Relaxed point defects in Al2Ti5N3 (R-3m)

Each is one defect in a periodic cell, named by the atoms that it adds and removes. Nearby atoms may have rearranged, and its site needn't be the most stable one. Unless it was free, the lattice is the bulk crystal's, which may come from another functional.

Si in place of one Al atom (Al17N27SiTi45), relaxed in r2SCAN:
90
Lattice="-2.9799 3.4409 16.0449 -7.4498 -4.3011 16.0449 -1.49 -0.8602 32.0897" pbc="T T T"
Ti -1.481 0.854 6.815
Ti -2.986 -1.724 6.852
N -1.487 -0.858 8.003
Al -2.977 -1.719 11.424
Al -1.489 0.86 11.422
Ti -4.469 -2.58 13.655
Ti -2.979 0 13.656
N -5.96 -3.441 14.811
N -4.469 -0.86 14.811
N -1.49 -0.86 14.811
N -2.98 1.722 14.811
Ti -2.98 -1.72 16.049
Ti -7.45 -4.301 16.06
Ti -5.958 -1.724 16.056
Ti -4.466 0.861 16.055
Ti -1.494 0.861 16.056
N -4.474 -2.583 17.299
N -2.98 0.004 17.299
Ti -4.471 -0.861 18.447
Ti -1.491 -0.861 18.447
Ti -5.974 -3.449 18.484
Ti -2.981 1.736 18.484
Si -7.45 -4.301 20.661
Al -5.964 -1.694 20.663
Al -2.98 -1.72 20.663
Al -4.495 0.851 20.663
Ti -5.972 -3.448 22.859
Ti -7.451 -0.855 22.897
Ti -4.472 -0.861 22.891
Ti -1.491 -0.861 22.891
Ti -2.981 1.731 22.859
N -7.45 -2.585 24.047
N -4.474 -2.583 24.052
N -5.959 -0.001 24.063
N -2.98 0.005 24.052
Ti -7.449 -4.3 25.216
Ti -5.958 -1.725 25.219
Ti -2.978 -1.72 25.219
Ti -4.464 0.863 25.219
Al -5.961 -3.441 27.467
Al -7.45 -0.864 27.469
Al -4.469 -0.86 27.466
Al -1.491 -0.861 27.466
Al -2.98 1.721 27.467
Ti -7.449 -4.301 29.7
Ti -8.938 -1.721 29.703
Ti -5.959 -1.72 29.7
Ti -2.98 -1.721 29.702
Ti -4.469 0.861 29.701
N -7.451 -2.579 30.853
N -4.468 -2.579 30.853
N -5.96 0 30.856
N -2.978 -0.001 30.856
Ti -5.96 -3.441 32.09
Ti -7.452 -0.857 32.1
Ti -4.467 -0.857 32.1
Ti -2.981 1.717 32.101
N -7.452 -4.302 33.336
N -8.943 -1.719 33.347
N -5.96 -1.719 33.336
N -2.977 -1.719 33.347
N -4.466 0.858 33.344
Ti -7.447 -2.583 34.486
Ti -4.474 -2.583 34.486
Ti -5.961 0 34.491
Ti -2.967 -0.008 34.529
Al -8.915 -3.451 36.708
Al -5.96 -3.441 36.706
Al -7.429 -0.877 36.708
Al -4.491 -0.877 36.707
Ti -7.446 -2.584 38.942
Ti -5.961 -0.002 38.936
N -7.451 -4.302 40.108
N -8.943 -1.719 40.092
N -5.96 -1.719 40.108
N -4.466 0.858 40.097
Ti -8.943 -3.438 41.263
Ti -5.958 -3.44 41.274
Ti -7.453 -0.857 41.264
Ti -4.464 -0.857 41.264
Al -7.453 -2.579 43.513
Al -5.96 0.001 43.511
Ti -8.939 -3.44 45.748
Ti -7.449 -0.86 45.745
N -8.939 -1.722 46.898
N -8.94 -3.445 49.392
N -7.448 -0.861 49.381
Ti -8.94 -1.717 50.531
Al -10.426 -2.554 52.752
Ti -10.428 -2.585 57.308

Si in place of one Ti atom (Al18N27SiTi44), relaxed in r2SCAN:
90
Lattice="-2.9799 3.4409 16.0449 -7.4498 -4.3011 16.0449 -1.49 -0.8602 32.0897" pbc="T T T"
Ti -2.982 -1.722 6.863
Ti -1.491 0.86 6.859
N -1.491 -0.861 8.028
Al -2.983 -1.722 11.435
Al -1.467 0.847 11.418
Ti -4.47 -2.581 13.65
Ti -2.966 0.01 13.642
N -5.962 -3.442 14.795
N -4.469 -0.857 14.795
N -1.397 -0.807 14.768
N -2.972 1.716 14.808
Ti -5.948 -1.728 16.045
Ti -2.992 -1.727 16.046
Ti -1.502 0.866 16.089
N -4.47 -2.581 17.273
N -2.981 -0.005 17.283
Ti -5.962 -3.442 18.429
Ti -4.471 -0.858 18.429
Ti -1.491 -0.861 18.441
Ti -2.98 1.721 18.433
Al -7.449 -4.301 20.663
Al -5.959 -1.721 20.665
Al -2.98 -1.721 20.664
Al -4.47 0.859 20.664
Ti -5.962 -3.442 22.904
Ti -7.45 -0.86 22.907
Ti -4.47 -0.862 22.905
Ti -1.493 -0.862 22.904
Ti -2.981 1.72 22.904
N -7.45 -2.579 24.073
N -4.471 -2.581 24.067
N -5.959 -0.001 24.072
N -2.979 0.002 24.067
Ti -7.449 -4.301 25.241
Ti -5.958 -1.721 25.236
Ti -2.978 -1.719 25.238
Ti -4.467 0.861 25.237
Al -5.983 -3.455 27.463
Al -7.449 -0.857 27.48
Al -4.457 -0.867 27.476
Al -1.503 -0.868 27.476
Al -2.98 1.747 27.463
Si -7.449 -4.301 29.728
Ti -8.941 -1.737 29.687
Ti -5.958 -1.738 29.687
Ti -2.98 -1.721 29.699
Ti -4.455 0.868 29.687
N -7.45 -2.686 30.814
N -5.957 -0.001 30.84
N -4.477 -2.585 30.853
N -2.98 0.009 30.853
Ti -5.949 -3.434 32.135
Ti -4.474 -0.858 32.064
Ti -7.45 -0.846 32.09
Ti -2.981 1.707 32.134
N -7.45 -4.301 33.349
N -8.937 -1.718 33.327
N -5.963 -1.718 33.327
N -2.98 -1.721 33.334
N -4.475 0.861 33.328
Ti -7.45 -2.578 34.485
Ti -4.47 -2.581 34.478
Ti -5.958 -0.002 34.474
Ti -2.979 0 34.478
Al -8.94 -3.441 36.711
Al -5.96 -3.441 36.71
Al -7.45 -0.86 36.709
Al -4.47 -0.86 36.709
Ti -5.961 0.001 38.95
Ti -7.45 -2.581 38.952
N -7.451 -4.302 40.116
N -8.939 -1.721 40.118
N -5.96 -1.719 40.116
N -4.468 0.86 40.112
Ti -8.94 -3.44 41.282
Ti -5.959 -3.44 41.288
Ti -7.45 -0.858 41.281
Ti -4.468 -0.858 41.281
Al -7.447 -2.582 43.525
Al -5.96 0.015 43.521
Ti -8.954 -3.433 45.732
Ti -7.464 -0.85 45.731
N -9.031 -1.668 46.859
Ti -8.935 -5.159 48.109
Ti -5.96 -0.005 48.109
N -8.936 -3.44 49.372
N -7.449 -0.865 49.372
Ti -8.937 -1.722 50.53
Al -10.43 -2.581 52.756
Ti -10.429 -2.582 57.326

Si in place of one N atom (Al18N26SiTi45), relaxed in r2SCAN:
90
Lattice="-2.9799 3.4409 16.0449 -7.4498 -4.3011 16.0449 -1.49 -0.8602 32.0897" pbc="T T T"
Ti -2.975 -1.718 6.853
Ti -1.49 0.854 6.853
N -1.49 -0.86 8.009
Al -2.946 -1.701 11.473
Al -1.49 0.821 11.473
Ti -4.47 -2.581 13.649
Ti -2.984 0.002 13.673
N -5.96 -3.441 14.798
N -4.472 -0.862 14.804
N -1.489 -0.86 14.808
N -2.979 1.723 14.804
Ti -2.98 -1.72 16.045
N -4.471 -2.581 17.282
N -2.977 0.001 17.286
Ti -5.963 -3.443 18.416
Ti -4.47 -0.856 18.416
Ti -1.49 -0.86 18.44
Ti -2.981 1.722 18.425
Al -5.926 -1.74 20.617
Al -3.014 -1.74 20.617
Al -7.443 -4.297 20.653
Al -4.469 0.853 20.653
Ti -7.29 -0.952 22.824
Ti -1.65 -0.953 22.824
Ti -5.949 -3.435 22.888
Ti -4.47 -0.873 22.888
Ti -2.985 1.723 22.898
N -7.432 -2.611 24.067
N -4.47 -2.581 24.081
N -5.924 0 24.067
N -3.015 0 24.068
Ti -7.46 -4.307 25.246
Ti -5.955 -1.723 25.237
Ti -2.985 -1.723 25.237
Ti -4.47 0.873 25.246
Al -5.966 -3.445 27.482
Al -7.431 -0.872 27.484
Al -4.471 -0.853 27.482
Al -1.508 -0.871 27.485
Al -3.014 1.74 27.518
Ti -7.447 -4.299 29.719
Ti -8.94 -1.721 29.695
Ti -5.959 -1.722 29.71
Ti -2.982 -1.721 29.709
Ti -4.47 0.856 29.718
N -5.962 -0.001 30.849
N -2.977 0 30.849
N -7.45 -2.579 30.851
N -4.47 -2.581 30.851
Ti -8.938 -3.44 32.096
Ti -5.959 -3.441 32.097
Ti -7.451 -0.861 32.084
Ti -4.469 -0.862 32.09
Ti -1.49 -0.86 32.082
N -7.45 -4.301 33.337
N -8.94 -1.722 33.329
N -5.961 -1.723 33.33
N -2.98 -1.72 33.329
N -4.468 0.862 33.331
Ti -7.45 -2.581 34.485
Ti -4.468 -2.58 34.471
Ti -5.956 -0.002 34.461
Ti -2.979 -0.002 34.469
Al -8.958 -3.429 36.695
Al -5.942 -3.431 36.695
Al -4.476 -0.856 36.698
Al -7.449 -0.821 36.662
Ti -7.449 -2.396 38.869
Ti -5.971 0.006 38.933
Si -7.45 -4.301 40.112
N -8.957 -1.69 40.112
N -5.942 -1.69 40.112
N -4.488 0.83 40.112
Ti -7.45 -0.854 41.282
Ti -4.459 -0.867 41.291
Ti -9.1 -3.349 41.356
Ti -5.799 -3.348 41.355
Al -7.451 -2.559 43.529
Al -5.954 -0.005 43.527
Ti -8.94 -3.441 45.739
Ti -7.45 -0.859 45.755
N -8.938 -1.722 46.896
Ti -10.428 -2.58 48.141
Ti -7.451 -2.581 48.128
Ti -5.961 0.002 48.135
N -8.941 -3.44 49.374
N -7.453 -0.86 49.375
Ti -8.94 -1.72 50.53
Al -10.429 -2.602 52.74
Ti -10.43 -2.765 57.401

Ta in place of one Al atom (Al17N27TaTi45), relaxed in r2SCAN:
90
Lattice="-2.9799 3.4409 16.0449 -7.4498 -4.3011 16.0449 -1.49 -0.8602 32.0897" pbc="T T T"
Ti -2.964 -1.711 6.854
Ti -1.482 0.856 6.877
N -1.491 -0.861 8.044
Al -2.985 -1.723 11.426
Al -1.49 0.861 11.429
Ti -4.47 -2.581 13.65
Ti -2.98 0.002 13.648
N -5.958 -3.44 14.793
N -4.469 -0.86 14.795
N -1.49 -0.86 14.793
N -2.979 1.718 14.793
Ti -2.98 -1.72 16.035
Ti -1.486 0.855 16.033
N -4.463 -2.577 17.268
N -2.98 -0.008 17.269
Ti -5.96 -3.441 18.424
Ti -4.467 -0.863 18.43
Ti -1.494 -0.862 18.431
Ti -2.98 1.719 18.424
Ta -7.452 -4.302 20.643
Al -5.951 -1.749 20.665
Al -2.98 -1.721 20.666
Al -4.441 0.865 20.664
Ti -5.969 -3.446 22.923
Ti -7.45 -0.88 22.899
Ti -4.469 -0.862 22.92
Ti -1.493 -0.862 22.919
Ti -2.98 1.729 22.922
N -7.45 -2.58 24.089
N -4.466 -2.578 24.087
N -5.963 0.002 24.062
N -2.979 -0.005 24.086
Ti -5.961 -1.712 25.245
Ti -2.979 -1.72 25.236
Ti -4.477 0.859 25.244
Ti -7.449 -4.301 25.252
Al -5.959 -3.44 27.472
Al -7.45 -0.856 27.473
Al -4.47 -0.86 27.475
Al -1.488 -0.859 27.475
Al -2.979 1.719 27.474
Ti -7.447 -4.3 29.695
Ti -8.938 -1.72 29.696
Ti -5.96 -1.723 29.693
Ti -2.981 -1.721 29.698
Ti -4.469 0.859 29.693
N -7.448 -2.581 30.844
N -4.471 -2.581 30.845
N -5.959 0 30.84
N -2.981 0.002 30.838
Ti -5.96 -3.441 32.087
Ti -7.443 -0.861 32.077
Ti -4.477 -0.861 32.077
Ti -1.49 -0.86 32.077
Ti -2.982 1.727 32.077
N -7.446 -4.299 33.337
N -8.938 -1.722 33.314
N -5.96 -1.726 33.337
N -2.982 -1.722 33.314
N -4.477 0.864 33.314
Ti -7.465 -2.572 34.49
Ti -4.455 -2.572 34.489
Ti -5.96 0.004 34.475
Ti -2.981 0 34.469
Al -8.969 -3.435 36.709
Al -5.959 -3.441 36.71
Al -7.47 -0.838 36.71
Al -4.451 -0.838 36.709
Ti -7.467 -2.572 38.944
Ti -5.961 0.002 38.965
N -7.447 -4.299 40.107
N -8.939 -1.721 40.133
N -5.96 -1.724 40.107
N -4.474 0.863 40.131
Ti -8.931 -3.442 41.29
Ti -5.959 -3.44 41.277
Ti -7.443 -0.866 41.29
Ti -4.475 -0.865 41.289
Al -7.446 -2.583 43.518
Al -5.96 0 43.52
Ti -8.939 -3.44 45.741
Ti -7.452 -0.859 45.738
N -8.94 -1.719 46.889
Ti -7.447 -2.574 48.122
Ti -5.964 -0.006 48.122
N -8.94 -3.439 49.359
N -7.455 -0.858 49.382
Ti -8.94 -1.738 50.535
Al -10.439 -2.609 52.754
Ti -10.426 -2.572 57.335

Ta in place of one Ti atom (Al18N27TaTi44), relaxed in r2SCAN:
90
Lattice="-2.9799 3.4409 16.0449 -7.4498 -4.3011 16.0449 -1.49 -0.8602 32.0897" pbc="T T T"
Ti 0 0 0
Ti -1.497 0.863 6.844
Ti -2.981 -1.721 6.854
N -1.501 -0.866 7.998
Al -2.983 -1.722 11.43
Al -1.508 0.871 11.44
Ti -4.47 -2.581 13.658
Ti -2.98 -0.001 13.654
N -5.959 -3.44 14.805
N -4.47 -0.861 14.805
N -1.49 -0.86 14.804
N -2.98 1.721 14.803
Ti -5.96 -1.721 16.047
Ti -2.98 -1.721 16.047
Ti -4.47 0.86 16.045
Ti -1.491 0.86 16.046
N -4.47 -2.581 17.289
N -2.981 0 17.289
Ti -5.96 -3.441 18.437
Ti -4.47 -0.86 18.438
Ti -1.49 -0.86 18.437
Ti -2.98 1.72 18.436
Al -7.45 -4.301 20.659
Al -5.959 -1.719 20.66
Al -2.98 -1.72 20.662
Al -4.471 0.859 20.66
Ti -5.956 -3.438 22.888
Ti -7.451 -0.861 22.899
Ti -4.47 -0.862 22.897
Ti -1.493 -0.862 22.897
Ti -2.981 1.713 22.889
N -7.45 -2.568 24.043
N -4.468 -2.58 24.065
N -5.96 0 24.062
N -2.98 -0.002 24.065
Ti -5.955 -1.718 25.236
Ti -2.979 -1.72 25.234
Ti -4.468 0.857 25.236
Ta -7.449 -4.3 25.289
Al -5.942 -3.431 27.485
Al -7.45 -0.856 27.475
Al -4.47 -0.86 27.473
Al -1.49 -0.86 27.473
Al -2.98 1.7 27.485
Ti -7.449 -4.301 29.703
Ti -8.939 -1.719 29.699
Ti -5.96 -1.719 29.699
Ti -2.98 -1.72 29.699
Ti -4.47 0.86 29.699
N -7.449 -2.58 30.849
N -4.469 -2.58 30.848
N -5.96 0.001 30.85
N -2.98 0 30.848
Ti -5.959 -3.441 32.091
Ti -7.45 -0.86 32.092
Ti -4.47 -0.86 32.09
Ti -2.98 1.72 32.091
N -7.45 -4.301 33.334
N -8.941 -1.721 33.334
N -5.96 -1.72 33.334
N -2.98 -1.721 33.333
N -4.471 0.86 33.334
Ti -7.45 -2.581 34.481
Ti -4.47 -2.581 34.482
Ti -5.96 0 34.483
Ti -2.98 0 34.481
Al -8.939 -3.442 36.704
Al -5.96 -3.441 36.704
Al -7.448 -0.86 36.705
Al -4.472 -0.86 36.705
Ti -7.451 -2.582 38.944
Ti -5.961 0.001 38.942
N -7.45 -4.301 40.107
N -8.929 -1.727 40.088
N -5.96 -1.72 40.107
N -4.472 0.861 40.11
Ti -8.939 -3.444 41.281
Ti -5.958 -3.44 41.276
Ti -7.445 -0.857 41.281
Ti -4.472 -0.857 41.281
Al -7.447 -2.583 43.52
Al -5.96 0 43.518
Ti -8.939 -3.441 45.744
Ti -7.449 -0.861 45.744
N -8.939 -1.72 46.894
N -8.94 -3.442 49.378
N -7.45 -0.86 49.379
Ti -8.94 -1.72 50.526
Al -10.43 -2.579 52.749
Ti -10.432 -2.578 57.326

Ta in place of one N atom (Al18N26TaTi45), relaxed in r2SCAN:
90
Lattice="-2.9799 3.4409 16.0449 -7.4498 -4.3011 16.0449 -1.49 -0.8602 32.0897" pbc="T T T"
Ti -2.983 -1.722 6.853
Ti -1.491 0.863 6.853
N -1.49 -0.86 8.017
Al -2.977 -1.718 11.408
Al -1.48 0.854 11.414
Ti -4.47 -2.581 13.623
Ti -2.97 0.008 13.615
N -5.961 -3.442 14.743
N -4.469 -0.859 14.743
N -1.495 -0.863 14.794
N -2.973 1.716 14.767
Ti -2.991 -1.727 15.97
Ti -1.51 0.872 16.005
N -4.47 -2.581 17.213
N -3.03 0.015 17.203
Ti -5.915 -3.415 18.446
Ti -4.47 -0.913 18.445
Ti -2.97 1.715 18.389
Ti -1.911 -1.104 18.471
Al -7.433 -4.291 20.635
Al -4.47 0.839 20.635
Al -5.881 -1.767 20.769
Al -3.058 -1.766 20.769
Ti -5.966 -3.444 22.941
Ti -7.448 -0.862 22.926
Ti -4.471 -0.855 22.942
Ti -1.494 -0.862 22.928
Ti -2.978 1.718 22.898
N -7.454 -2.581 24.08
N -4.47 -2.581 24.093
N -5.961 0.003 24.08
N -2.978 0.004 24.081
Ti -7.454 -4.304 25.234
Ti -5.962 -1.72 25.248
Ti -2.977 -1.719 25.248
Ti -4.469 0.867 25.235
Al -5.972 -3.448 27.46
Al -7.45 -0.863 27.455
Al -4.468 -0.859 27.458
Al -1.491 -0.861 27.459
Al -2.98 1.732 27.459
Ti -7.45 -4.301 29.705
Ti -8.942 -1.732 29.659
Ti -5.958 -1.732 29.658
Ti -2.979 -1.72 29.66
Ti -4.458 0.864 29.66
N -7.45 -2.576 30.839
N -4.477 -2.585 30.81
N -5.958 0 30.788
N -2.98 0.009 30.812
Ti -5.939 -3.429 32.049
Ti -4.473 -0.858 32.038
Ti -1.487 -0.859 32.038
Ti -7.449 -0.847 32.014
Ti -2.98 1.697 32.05
N -8.978 -1.685 33.246
N -5.923 -1.684 33.247
N -4.482 0.81 33.248
N -2.981 -1.721 33.297
Ti -4.48 -2.586 34.433
Ti -2.98 0.011 34.434
Ti -7.451 -2.093 34.516
Ti -6.006 0.027 34.49
Ta -7.449 -4.3 34.569
Al -8.981 -3.418 36.724
Al -5.918 -3.417 36.723
Al -4.489 -0.849 36.68
Al -7.45 -0.768 36.814
Ti -7.45 -2.578 38.971
Ti -5.956 -0.004 38.987
N -7.451 -4.302 40.123
N -8.942 -1.724 40.125
N -5.957 -1.723 40.125
N -4.465 0.86 40.126
Ti -8.94 -3.439 41.282
Ti -5.957 -3.439 41.277
Ti -7.45 -0.862 41.293
Ti -4.463 -0.863 41.28
Al -7.452 -2.58 43.5
Al -5.958 0 43.503
Ti -8.951 -3.437 45.704
Ti -7.459 -0.853 45.703
N -8.935 -1.723 46.884
Ti -7.438 -2.587 48.059
Ti -5.96 -0.004 48.083
N -8.928 -3.492 49.291
N -7.4 -0.846 49.292
Ti -8.518 -1.965 50.561
Al -10.43 -2.628 52.769
Ti -10.428 -2.582 57.327

Ir in place of one Al atom (Al17IrN27Ti45), relaxed in r2SCAN:
90
Lattice="-2.9799 3.4409 16.0449 -7.4498 -4.3011 16.0449 -1.49 -0.8602 32.0897" pbc="T T T"
Ti -2.986 -1.724 6.877
Ti -1.468 0.85 6.867
N -1.493 -0.862 8.019
Al -2.977 -1.719 11.43
Al -1.488 0.861 11.428
Ti -4.466 -2.578 13.655
Ti -2.977 0 13.653
N -5.954 -3.438 14.801
N -4.464 -0.86 14.81
N -1.49 -0.86 14.809
N -2.976 1.719 14.801
Ti -5.953 -1.712 16.04
Ti -4.47 0.855 16.041
Ti -7.446 -4.299 16.053
Ti -2.977 -1.719 16.067
N -4.463 -2.577 17.296
N -2.977 -0.003 17.296
Ti -5.962 -3.442 18.421
Ti -2.976 1.729 18.421
Ti -4.478 -0.851 18.474
Ti -1.475 -0.852 18.474
Ir -7.448 -4.301 20.672
Al -6.023 -1.788 20.662
Al -2.978 -1.719 20.669
Al -4.439 0.953 20.662
Ti -5.979 -3.452 22.911
Ti -7.448 -0.851 22.924
Ti -4.476 -0.855 22.882
Ti -1.481 -0.855 22.88
Ti -2.978 1.744 22.912
N -7.448 -2.574 24.065
N -4.466 -2.578 24.054
N -5.955 0 24.071
N -2.977 -0.001 24.053
Ti -7.447 -4.3 25.231
Ti -5.954 -1.718 25.23
Ti -2.976 -1.718 25.207
Ti -4.466 0.858 25.231
Al -5.959 -3.441 27.473
Al -7.449 -0.858 27.475
Al -4.463 -0.859 27.47
Al -1.489 -0.86 27.472
Al -2.978 1.722 27.473
Ti -7.45 -4.301 29.701
Ti -8.939 -1.718 29.704
Ti -5.958 -1.716 29.701
Ti -2.974 -1.717 29.706
Ti -4.469 0.862 29.698
N -7.445 -2.58 30.843
N -4.468 -2.58 30.843
N -2.979 0.004 30.846
N -5.956 0.005 30.855
Ti -8.932 -3.446 32.084
Ti -5.957 -3.439 32.088
Ti -7.439 -0.858 32.085
Ti -4.474 -0.858 32.086
N -7.45 -4.301 33.332
N -8.928 -1.723 33.341
N -5.957 -1.715 33.331
N -2.985 -1.723 33.341
N -4.471 0.864 33.341
Ti -7.437 -2.584 34.468
Ti -4.475 -2.584 34.469
Ti -5.956 -0.012 34.519
Ti -2.97 -0.001 34.466
Al -5.957 -3.439 36.708
Al -8.966 -3.346 36.707
Al -7.54 -0.882 36.707
Al -4.374 -0.88 36.707
Ti -5.958 -0.008 38.927
Ti -7.441 -2.584 38.969
N -7.45 -4.301 40.115
N -8.933 -1.722 40.11
N -5.957 -1.717 40.116
N -4.47 0.863 40.098
Ti -8.938 -3.443 41.277
Ti -5.957 -3.439 41.284
Ti -7.445 -0.857 41.275
Ti -4.469 -0.856 41.276
Al -7.447 -2.581 43.52
Al -5.955 0.005 43.515
Ti -8.937 -3.442 45.749
Ti -7.445 -0.86 45.746
N -8.936 -1.717 46.888
Ti -10.43 -2.572 48.129
N -8.936 -3.43 49.386
N -7.443 -0.861 49.376
Ti -8.936 -1.707 50.513
Al -10.361 -2.651 52.751
Ti -10.43 -2.578 57.321

Ir in place of one Ti atom (Al18IrN27Ti44), relaxed in r2SCAN:
90
Lattice="-2.9799 3.4409 16.0449 -7.4498 -4.3011 16.0449 -1.49 -0.8602 32.0897" pbc="T T T"
Ti -2.98 -1.72 6.859
Ti -1.495 0.863 6.853
N -1.495 -0.863 8.018
Al -3.012 -1.739 11.425
Al -1.48 0.854 11.418
Ti -4.47 -2.581 13.656
Ti -2.966 -0.007 13.661
N -5.96 -3.441 14.81
N -4.47 -0.861 14.81
N -1.512 -0.873 14.794
N -2.974 1.717 14.805
Ti -7.446 -4.299 16.038
Ti -5.935 -1.735 16.094
Ti -3.005 -1.735 16.093
N -4.47 -2.581 17.292
N -2.978 0.003 17.285
Ti -5.964 -3.443 18.447
Ti -4.469 -0.856 18.445
Ti -1.492 -0.861 18.423
Ti -2.982 1.721 18.436
Al -7.452 -4.302 20.665
Al -5.963 -1.716 20.666
Al -2.974 -1.717 20.668
Al -4.47 0.859 20.667
Ti -5.958 -3.44 22.896
Ti -7.451 -0.863 22.907
Ti -4.47 -0.861 22.905
Ti -1.492 -0.861 22.909
Ti -2.981 1.715 22.897
N -7.45 -2.575 24.063
N -4.47 -2.581 24.07
N -5.958 -0.001 24.069
N -2.98 0 24.072
Ti -7.448 -4.3 25.188
Ti -5.961 -1.722 25.243
Ti -2.979 -1.72 25.241
Ti -4.468 0.864 25.243
Al -5.969 -3.446 27.463
Al -4.464 -0.864 27.486
Al -1.497 -0.864 27.486
Al -7.449 -0.824 27.471
Al -2.98 1.732 27.463
Ir -7.448 -4.3 29.425
Ti -8.928 -1.728 29.706
Ti -5.972 -1.728 29.706
Ti -2.98 -1.72 29.705
Ti -4.469 0.875 29.706
N -7.45 -2.556 30.839
N -4.475 -2.584 30.85
N -2.98 0.007 30.85
N -5.96 0 30.855
Ti -8.937 -3.443 32.099
Ti -5.963 -3.443 32.099
Ti -4.474 -0.859 32.08
Ti -7.45 -0.831 32.139
N -7.45 -4.301 33.328
N -8.941 -1.723 33.329
N -5.958 -1.723 33.329
N -2.98 -1.72 33.344
N -4.466 0.86 33.329
Ti -7.45 -2.579 34.468
Ti -4.468 -2.579 34.481
Ti -5.956 -0.002 34.49
Ti -2.98 -0.002 34.481
Al -8.938 -3.445 36.709
Al -5.962 -3.442 36.71
Al -7.447 -0.865 36.711
Al -4.471 -0.86 36.712
Ti -7.452 -2.581 38.951
Ti -5.961 0 38.95
N -7.452 -4.302 40.115
N -8.934 -1.723 40.108
N -5.96 -1.718 40.114
N -4.469 0.86 40.116
Ti -8.939 -3.437 41.29
Ti -5.959 -3.44 41.273
Ti -7.452 -0.861 41.288
Ti -4.465 -0.861 41.288
Al -7.418 -2.598 43.516
Al -5.96 0.007 43.531
Ti -8.94 -3.426 45.751
Ti -7.463 -0.867 45.751
N -8.919 -1.733 46.884
Ti -10.431 -2.577 48.144
Ti -5.96 -0.004 48.125
N -8.943 -3.441 49.374
N -7.451 -0.857 49.374
Ti -8.938 -1.722 50.513
Al -10.432 -2.577 52.754
Ti -10.426 -2.582 57.335

Ir in place of one N atom (Al18IrN26Ti45), relaxed in r2SCAN:
90
Lattice="-2.9799 3.4409 16.0449 -7.4498 -4.3011 16.0449 -1.49 -0.8602 32.0897" pbc="T T T"
Ti -2.98 -1.721 6.854
Ti -1.489 0.863 6.855
N -1.488 -0.859 8.012
Al -2.979 -1.72 11.41
Al -1.478 0.857 11.417
Ti -4.467 -2.579 13.642
Ti -2.972 0.009 13.619
N -5.959 -3.44 14.75
N -4.466 -0.856 14.75
N -1.489 -0.86 14.805
N -2.963 1.714 14.776
Ti -7.437 -4.294 16.015
Ti -2.988 -1.725 15.985
Ti -4.467 0.849 16.015
Ti -1.522 0.882 15.993
N -4.467 -2.579 17.247
N -3.016 0.008 17.22
Ti -2.972 1.719 18.388
Ti -5.917 -3.416 18.463
Ti -1.92 -1.109 18.473
Ti -4.466 -0.907 18.465
Al -7.431 -4.29 20.641
Al -4.467 0.843 20.642
Al -5.893 -1.755 20.777
Al -3.039 -1.755 20.778
Ti -5.965 -3.444 22.941
Ti -7.451 -0.858 22.908
Ti -4.469 -0.852 22.942
Ti -1.485 -0.857 22.909
Ti -2.977 1.72 22.9
N -7.453 -2.577 24.075
N -4.468 -2.58 24.087
N -5.961 0.005 24.075
N -2.973 0.006 24.075
Ti -7.452 -4.302 25.231
Ti -5.961 -1.717 25.244
Ti -2.972 -1.716 25.241
Ti -4.466 0.869 25.234
Al -5.97 -3.447 27.463
Al -7.448 -0.855 27.458
Al -4.46 -0.86 27.459
Al -1.493 -0.862 27.462
Al -2.977 1.733 27.462
Ti -7.447 -4.3 29.714
Ti -8.941 -1.727 29.664
Ti -5.953 -1.728 29.662
Ti -2.978 -1.719 29.677
Ti -4.458 0.863 29.664
N -7.446 -2.577 30.85
N -4.481 -2.587 30.822
N -5.955 0.001 30.794
N -2.977 0.018 30.821
Ti -5.921 -3.419 32.038
Ti -7.446 -0.845 32.027
Ti -2.977 1.682 32.038
Ti -4.478 -0.852 32.06
N -8.962 -1.688 33.264
N -5.932 -1.687 33.265
N -2.978 -1.719 33.309
N -4.482 0.825 33.264
Ir -7.445 -4.298 34.429
Ti -4.471 -2.581 34.433
Ti -2.977 0.008 34.433
Ti -7.448 -2.076 34.515
Ti -5.998 0.027 34.51
Al -8.923 -3.447 36.68
Al -5.973 -3.449 36.68
Al -4.483 -0.849 36.687
Al -7.447 -0.785 36.822
Ti -7.449 -2.583 38.953
Ti -5.952 -0.003 38.987
N -7.449 -4.301 40.113
N -8.938 -1.726 40.12
N -5.956 -1.724 40.12
N -4.461 0.864 40.12
Ti -8.936 -3.439 41.281
Ti -5.957 -3.439 41.273
Ti -7.447 -0.864 41.288
Ti -4.46 -0.861 41.279
Al -7.445 -2.582 43.503
Al -5.955 0.008 43.504
Ti -8.946 -3.439 45.708
Ti -7.453 -0.851 45.707
N -8.934 -1.719 46.894
Ti -7.435 -2.585 48.072
N -8.923 -3.477 49.309
N -7.407 -0.853 49.31
Ti -8.501 -1.972 50.56
Al -10.427 -2.563 52.725
Ti -10.426 -2.578 57.326
